Trigonal Cs3RbNa2As2 from first principles

Cs3RbNa2As2 was derived from Rb2NaAs (P63/mmc; itself a constructed crystal) by replacing 75% of the Rb by Cs in an ordered pattern.

Method
The geometry is from HSE06 (our DFT code, 420 eV cutoff) under symmetry constraints. Values from r2SCAN (our DFT code) and the machine-learned potential MACE-MPA-0 follow a separate relaxation.

Computing times, on virtual CPUs of a shared AMD EPYC server
Method | k-points | One run
HSE06 (our DFT code) | 6×6×3 | 78 s on 4 CPUs
HSE06 (VASP) | 3×3×2 | not given
r2SCAN (our DFT code) | 6×6×3 | 55 s on 1 CPU
r2SCAN+D3(BJ) (GPAW) | 6×6×3 | not given
TASK (VASP) | 6×6×3 | not given
HSEsol (our DFT code) | 3×3×2 | 72 s on 1 CPU
MACE-MPA-0 | n/a | under 1 s on 1 CPU
One run is the wall time to compute the 8-atom cell from scratch, at fixed geometry with those k-points, plus any analysis of its bands, orbitals and charges, which differs between methods. Semilocal runs correct the energies, forces and stresses of HSE06 (VASP) and HSEsol (our DFT code) for a coarse k-mesh, and a single run's time leaves them out.

Properties
Band gap (eV): HSE06 gives 0.75, r2SCAN gives 0.61
Formation energy (eV/atom): HSE06 gives −0.365, r2SCAN gives −0.468, MACE-MPA-0 gives −0.327
Volume per atom (Å³): HSE06 gives 40.68, r2SCAN gives 39.53, MACE-MPA-0 gives 42.64
Bulk modulus (GPa): MACE-MPA-0 gives 8

In HSE06 the gap is nearly direct; the valence edge is mainly As p; the conduction edge is mainly As s, Cs s and Na s. TASK in the program VASP disagrees on the band gap, giving 1.95 eV. Local-orbital LDA in the program CP2K disagrees on the band gap, giving 0.11 eV.

Stability
At 0 K, PBEsol in our DFT code finds no imaginary vibration at the zone centre. Its HSE06 energy of mixing from Rb2NaAs and Cs2NaAs in the P63/mmc structure is +3 meV/atom.

Structure
The crystal is trigonal, P3m1 (No. 156), with a = 5.414 Å, c = 12.822 Å. Its sites are Na 1a (0, 0, 0.2363), 1a (0, 0, 0.7588); As 1b (1/3, 2/3, 0.2376), 1c (2/3, 1/3, 0.7579); Cs 1b (1/3, 2/3, 0.6032), 1c (2/3, 1/3, 0.3970), 1b (1/3, 2/3, 0.9134); Rb 1c (2/3, 1/3, 0.0958).